Relaxed structures from a DFT study of Sb on Ga's site at the antiphase boundary on (110) in GaSb (F-43m)

They can include metastable forms, forms that only their symmetry keeps from distorting, and reference structures, such as a clean host or a free molecule. Many lattices were held, and may come from another functional. Learned potentials proposed many of the starting structures, and made any amorphous part.

A periodic cell with the fault and a point defect at one site (63 Ga and 65 Sb atoms), relaxed in r2SCAN:
128
Lattice="8.673 -6.1327 0 8.673 6.1327 0 0 0 34.7238" pbc="T T T"
Sb 8.674 4.49 0.798
Ga 6.484 -2.966 1.018
Ga 10.864 -2.966 1.018
Sb 4.314 -1.449 1.033
Sb 13.033 -1.449 1.033
Ga 6.468 3.069 1.025
Ga 10.88 3.069 1.024
Sb 8.674 -1.469 1.057
Sb 8.675 -6.1 3.231
Sb 6.294 -4.379 3.24
Sb 11.053 -4.378 3.239
Ga 4.388 0.044 3.234
Ga 12.96 0.044 3.235
Ga 8.674 0.052 3.235
Sb 6.531 1.591 3.237
Sb 10.817 1.591 3.236
Ga 6.479 -2.936 5.441
Ga 10.87 -2.936 5.441
Sb 8.675 -1.45 5.421
Sb 4.309 -1.427 5.447
Sb 13.04 -1.427 5.447
Ga 6.476 3.096 5.433
Ga 10.874 3.096 5.433
Sb 8.675 4.522 5.68
Sb 2.166 1.522 7.526
Sb 6.485 1.47 7.537
Sb 10.866 1.47 7.537
Sb 15.184 1.522 7.526
Ga 4.305 -0.05 7.732
Ga 8.675 -0.056 7.697
Ga 13.045 -0.05 7.732
Ga 8.675 6.115 7.8
Ga 4.322 -1.486 9.686
Ga 8.675 -1.468 9.676
Ga 13.028 -1.486 9.686
Ga 8.675 4.658 9.73
Sb 6.507 -3.016 9.864
Sb 10.843 -3.016 9.864
Sb 6.514 3.093 9.86
Sb 10.836 3.092 9.86
Sb 4.336 -0.059 11.938
Sb 8.675 -0.064 11.941
Sb 13.013 -0.059 11.938
Ga 2.17 1.469 11.964
Ga 6.509 1.461 11.965
Ga 10.84 1.461 11.965
Ga 15.179 1.469 11.964
Sb 8.675 6.076 11.977
Sb 6.504 -3.107 14.112
Sb 10.844 -3.107 14.112
Ga 4.336 -1.575 14.112
Ga 8.674 -1.58 14.113
Ga 13.012 -1.574 14.112
Sb 6.506 3.025 14.112
Sb 10.843 3.025 14.112
Ga 8.674 4.555 14.138
Sb 4.336 -0.045 16.277
Sb 8.674 -0.044 16.275
Sb 13.011 -0.044 16.278
Ga 2.17 1.488 16.274
Ga 6.505 1.486 16.272
Ga 10.843 1.486 16.272
Ga 15.178 1.488 16.274
Sb 8.674 6.091 16.292
Sb 6.505 -3.109 18.435
Sb 10.842 -3.11 18.435
Ga 4.335 -1.58 18.439
Ga 8.673 -1.58 18.437
Ga 13.011 -1.58 18.439
Sb 6.506 3.02 18.435
Sb 10.841 3.02 18.435
Ga 8.673 4.551 18.445
Sb 4.335 -0.043 20.6
Sb 8.673 -0.043 20.6
Sb 13.011 -0.043 20.6
Ga 2.168 1.49 20.599
Ga 6.504 1.488 20.598
Ga 10.842 1.488 20.598
Ga 15.178 1.49 20.598
Sb 8.673 6.091 20.601
Ga 4.335 -1.603 22.746
Ga 8.673 -1.602 22.747
Ga 13.011 -1.603 22.746
Ga 8.673 4.528 22.742
Sb 6.504 -3.127 22.77
Sb 10.842 -3.127 22.77
Sb 6.505 3.003 22.77
Sb 10.841 3.003 22.77
Sb 8.673 -6.092 24.832
Sb 4.335 0.038 24.844
Sb 8.673 0.038 24.847
Sb 13.01 0.038 24.844
Ga 6.504 -4.544 25.028
Ga 10.842 -4.544 25.028
Ga 6.503 1.588 25.03
Ga 10.842 1.588 25.03
Ga 6.502 -3.118 26.994
Ga 10.843 -3.118 26.994
Ga 6.503 3.016 26.993
Ga 10.843 3.016 26.993
Sb 4.336 -1.564 27.178
Sb 8.673 -1.571 27.177
Sb 13.01 -1.564 27.178
Sb 8.673 4.567 27.158
Ga 8.673 -6.057 29.245
Sb 6.506 -4.528 29.255
Sb 10.84 -4.528 29.255
Ga 4.334 0.078 29.278
Ga 8.673 0.071 29.274
Ga 13.012 0.077 29.278
Sb 6.507 1.596 29.251
Sb 10.839 1.596 29.251
Ga 6.509 -3.008 31.428
Ga 10.838 -3.007 31.428
Sb 4.326 -1.494 31.417
Sb 8.673 -1.474 31.432
Sb 13.021 -1.494 31.417
Ga 6.511 3.107 31.425
Ga 10.837 3.107 31.425
Sb 8.674 4.647 31.382
Ga 8.674 -6.066 33.52
Sb 6.51 -4.533 33.595
Sb 10.837 -4.533 33.595
Ga 4.311 0.05 33.567
Ga 13.037 0.049 33.567
Ga 8.674 0.053 33.604
Sb 6.484 1.558 33.581
Sb 10.864 1.557 33.581

A periodic cell with the fault and a point defect at one site (63 Ga and 65 Sb atoms), relaxed in r2SCAN:
128
Lattice="8.673 -6.1327 0 8.673 6.1327 0 0 0 34.7238" pbc="T T T"
Ga 6.6 -2.883 1.068
Sb 8.918 -1.638 1.066
Sb 4.36 -1.451 1.066
Sb 13.162 -1.283 1.065
Sb 3.398 2.249 1.071
Ga 10.921 3.105 1.069
Ga 6.588 3.178 1.07
Sb 8.771 4.66 1.065
Ga 8.616 -0.003 3.11
Sb 6.476 -4.495 3.216
Ga 17.247 0.025 3.237
Sb 6.48 1.59 3.232
Sb 10.77 1.588 3.246
Ga 4.339 -0.019 3.335
Ga 12.969 0.129 3.315
Sb 2.114 1.479 3.464
Ga 6.546 -3.022 5.427
Sb 13.025 -1.456 5.435
Sb 8.644 -1.406 5.396
Ga 6.506 3.119 5.396
Ga 10.824 3.136 5.4
Sb 8.657 4.67 5.435
Ga 10.815 -2.907 5.467
Sb 4.361 -1.536 5.491
Sb 2.157 1.512 7.517
Sb 6.491 1.502 7.516
Sb 10.821 1.501 7.509
Sb 15.181 1.486 7.529
Ga 4.325 -0.05 7.704
Ga 8.655 -0.052 7.69
Ga 12.996 -0.043 7.697
Ga 8.672 6.075 7.703
Ga 4.324 -1.471 9.674
Ga 8.665 -1.478 9.659
Ga 12.998 -1.471 9.665
Ga 8.676 4.648 9.668
Sb 6.496 -3.025 9.849
Sb 6.495 3.111 9.846
Sb 10.839 3.096 9.85
Sb 10.834 -3.028 9.859
Sb 4.33 -0.06 11.935
Sb 8.665 -0.061 11.922
Sb 13.004 -0.063 11.93
Ga 6.498 1.468 11.948
Sb 8.665 6.071 11.925
Ga 2.16 1.463 11.959
Ga 10.836 1.461 11.954
Ga 15.17 1.467 11.951
Sb 6.499 -3.109 14.1
Sb 10.833 -3.106 14.103
Ga 4.331 -1.577 14.107
Ga 8.664 -1.573 14.1
Ga 13.004 -1.577 14.104
Sb 6.498 3.024 14.099
Sb 10.834 3.025 14.099
Ga 8.665 4.558 14.101
Sb 4.328 -0.042 16.27
Sb 8.665 -0.042 16.267
Sb 13.001 -0.042 16.268
Ga 2.159 1.489 16.266
Ga 6.497 1.489 16.265
Ga 10.833 1.49 16.264
Ga 15.17 1.489 16.265
Sb 8.665 6.09 16.268
Sb 6.495 -3.108 18.428
Sb 10.832 -3.108 18.428
Ga 4.327 -1.576 18.434
Ga 8.664 -1.577 18.432
Ga 13 -1.575 18.433
Sb 6.495 3.025 18.428
Sb 10.832 3.024 18.429
Ga 8.664 4.555 18.432
Sb 4.326 -0.038 20.596
Sb 8.662 -0.039 20.596
Sb 12.999 -0.039 20.597
Ga 2.157 1.493 20.593
Ga 6.495 1.494 20.594
Ga 10.831 1.494 20.595
Ga 15.168 1.494 20.594
Sb 8.662 6.093 20.596
Ga 4.326 -1.599 22.743
Ga 8.661 -1.596 22.747
Ga 13 -1.599 22.745
Ga 8.662 4.535 22.746
Sb 6.495 -3.124 22.768
Sb 10.829 -3.122 22.765
Sb 6.495 3.008 22.77
Sb 10.83 3.009 22.77
Sb 8.66 -6.09 24.848
Sb 4.325 0.044 24.842
Sb 12.999 0.042 24.845
Sb 8.662 0.043 24.852
Ga 6.492 -4.536 25.03
Ga 10.829 -4.54 25.023
Ga 6.493 1.595 25.033
Ga 10.832 1.592 25.03
Ga 6.495 -3.108 26.995
Ga 10.831 -3.113 26.989
Ga 6.489 3.024 27
Ga 10.836 3.013 26.999
Sb 4.324 -1.557 27.176
Sb 8.663 -1.561 27.186
Sb 12.995 -1.556 27.181
Sb 8.669 4.563 27.177
Sb 6.505 -4.54 29.243
Ga 8.664 -6.064 29.277
Sb 10.828 -4.526 29.252
Ga 4.324 0.074 29.283
Ga 8.651 0.081 29.291
Ga 12.996 0.087 29.283
Sb 6.486 1.608 29.259
Sb 10.82 1.605 29.263
Ga 6.542 -3.046 31.42
Ga 10.812 -2.928 31.373
Sb 4.357 -1.551 31.382
Sb 13.021 -1.473 31.43
Ga 10.822 3.111 31.446
Sb 8.656 4.651 31.434
Sb 8.64 -1.427 31.47
Ga 6.503 3.096 31.452
Sb 2.112 1.49 33.401
Ga 4.334 -0.012 33.527
Ga 12.966 0.131 33.541
Sb 6.473 -4.493 33.645
Ga 17.248 0.031 33.619
Sb 6.478 1.592 33.632
Sb 10.768 1.589 33.616
Ga 8.614 0 33.747

A periodic cell with the fault and a point defect at one site (63 Ga and 65 Sb atoms), relaxed in r2SCAN:
128
Lattice="8.673 -6.1327 0 8.673 6.1327 0 0 0 34.7238" pbc="T T T"
Sb 8.485 -1.315 1.042
Sb 13.204 -1.313 1.043
Sb 10.845 -3.051 1.126
Ga 6.466 -3.017 1.066
Sb 4.318 -1.474 1.066
Ga 6.547 3.116 1.067
Ga 10.845 3.12 1.073
Sb 8.697 4.657 1.067
Sb 10.843 1.591 3.247
Sb 6.531 -4.522 3.264
Ga 4.385 -0.018 3.29
Ga 17.299 -0.019 3.291
Ga 8.65 0.094 3.274
Ga 13.035 0.094 3.275
Sb 6.48 1.609 3.264
Sb 2.168 1.366 3.568
Sb 8.672 -1.453 5.435
Sb 13.011 -1.454 5.434
Ga 10.841 3.14 5.409
Ga 6.534 -3.014 5.45
Ga 10.841 -2.97 5.485
Sb 4.369 -1.508 5.465
Ga 6.476 3.116 5.45
Sb 8.64 4.624 5.466
Sb 2.168 1.506 7.547
Sb 6.49 1.473 7.538
Sb 10.841 1.5 7.515
Sb 15.193 1.474 7.537
Ga 4.321 -0.066 7.711
Ga 8.678 -0.055 7.706
Ga 13.005 -0.055 7.705
Ga 8.688 6.066 7.711
Ga 4.328 -1.489 9.677
Ga 8.681 -1.486 9.674
Ga 13.001 -1.486 9.674
Ga 8.682 4.644 9.677
Sb 6.506 -3.03 9.854
Sb 10.841 -3.037 9.896
Sb 6.503 3.103 9.854
Sb 10.841 3.087 9.862
Sb 4.335 -0.066 11.935
Sb 8.668 -0.067 11.931
Sb 13.012 -0.067 11.931
Sb 8.672 6.067 11.935
Ga 10.84 1.449 11.96
Ga 2.168 1.459 11.984
Ga 6.502 1.462 11.956
Ga 15.178 1.462 11.955
Sb 6.504 -3.113 14.104
Sb 10.839 -3.11 14.12
Ga 4.336 -1.582 14.106
Ga 8.67 -1.58 14.106
Ga 13.009 -1.58 14.106
Sb 6.502 3.02 14.105
Sb 10.839 3.021 14.101
Ga 8.67 4.551 14.106
Sb 4.334 -0.047 16.27
Sb 8.671 -0.044 16.268
Sb 13.008 -0.044 16.269
Ga 2.166 1.485 16.275
Ga 6.502 1.485 16.267
Ga 10.839 1.486 16.265
Ga 15.177 1.485 16.267
Sb 8.672 6.086 16.27
Sb 6.505 -3.109 18.427
Sb 10.84 -3.108 18.429
Ga 4.336 -1.58 18.432
Ga 8.672 -1.578 18.431
Ga 13.008 -1.577 18.431
Sb 6.502 3.023 18.427
Sb 10.84 3.023 18.428
Ga 8.671 4.553 18.431
Sb 4.336 -0.039 20.593
Sb 8.672 -0.037 20.592
Sb 13.01 -0.037 20.593
Ga 2.168 1.492 20.587
Ga 6.503 1.493 20.591
Ga 10.841 1.493 20.592
Ga 15.179 1.493 20.591
Sb 8.673 6.093 20.593
Ga 4.338 -1.597 22.741
Ga 8.673 -1.596 22.737
Ga 13.011 -1.595 22.739
Ga 8.674 4.536 22.74
Sb 6.506 -3.122 22.762
Sb 10.842 -3.12 22.75
Sb 6.505 3.011 22.762
Sb 10.842 3.01 22.765
Sb 8.675 -6.086 24.838
Sb 4.339 0.048 24.838
Sb 8.674 0.048 24.837
Sb 13.013 0.048 24.837
Ga 6.508 -4.534 25.022
Ga 10.843 -4.533 25.003
Ga 6.506 1.599 25.022
Ga 10.843 1.595 25.024
Ga 6.51 -3.105 26.986
Ga 10.845 -3.101 26.957
Ga 6.505 3.028 26.987
Ga 10.845 3.027 26.986
Sb 4.339 -1.558 27.171
Sb 8.677 -1.552 27.171
Sb 13.011 -1.552 27.171
Sb 8.676 4.574 27.171
Sb 6.518 -4.525 29.243
Sb 10.844 -4.523 29.205
Sb 6.498 1.608 29.243
Ga 8.679 -6.054 29.272
Ga 4.337 0.08 29.273
Ga 8.679 0.099 29.267
Ga 13.011 0.099 29.268
Sb 10.845 1.624 29.253
Ga 6.532 -3.001 31.404
Ga 10.844 -2.99 31.354
Sb 4.355 -1.494 31.415
Sb 8.681 -1.456 31.414
Sb 13.008 -1.458 31.414
Ga 6.485 3.13 31.405
Ga 10.844 3.127 31.437
Sb 8.661 4.639 31.416
Sb 2.17 1.472 33.397
Sb 6.532 -4.506 33.588
Ga 4.37 0.02 33.587
Ga 17.317 0.019 33.589
Ga 8.653 0.114 33.557
Ga 13.036 0.113 33.556
Sb 6.483 1.626 33.589
Sb 10.845 1.607 33.614
